Relaxed structures: bilayer Cu2WS4

The layers stand free in vacuum.

The bilayer (4 Cu, 8 S and 2 W atoms), relaxed in r2SCAN+rVV10:
14
Lattice="5.3881 0 0 0 5.3881 0 0 0 22.68" pbc="T T F"
S 1.291 1.291 7.504
S 4.097 4.097 7.504
W 0 0 8.787
Cu 2.694 0 8.801
Cu 0 2.694 8.801
S 4.104 1.284 10.087
S 1.284 4.104 10.087
S 1.41 1.41 12.593
S 3.978 3.978 12.593
Cu 2.694 0 13.879
Cu 0 2.694 13.879
W 2.694 2.694 13.893
S 3.985 1.403 15.176
S 1.403 3.985 15.176

One layer alone (2 Cu, 4 S and 1 W atoms), relaxed in r2SCAN+rVV10:
7
Lattice="5.3881 0 0 0 5.3881 0 0 0 22.68" pbc="T T F"
S 1.407 1.407 12.592
S 3.981 3.981 12.592
Cu 2.694 0 13.884
Cu 0 2.694 13.884
W 2.694 2.694 13.884
S 3.981 1.407 15.176
S 1.407 3.981 15.176
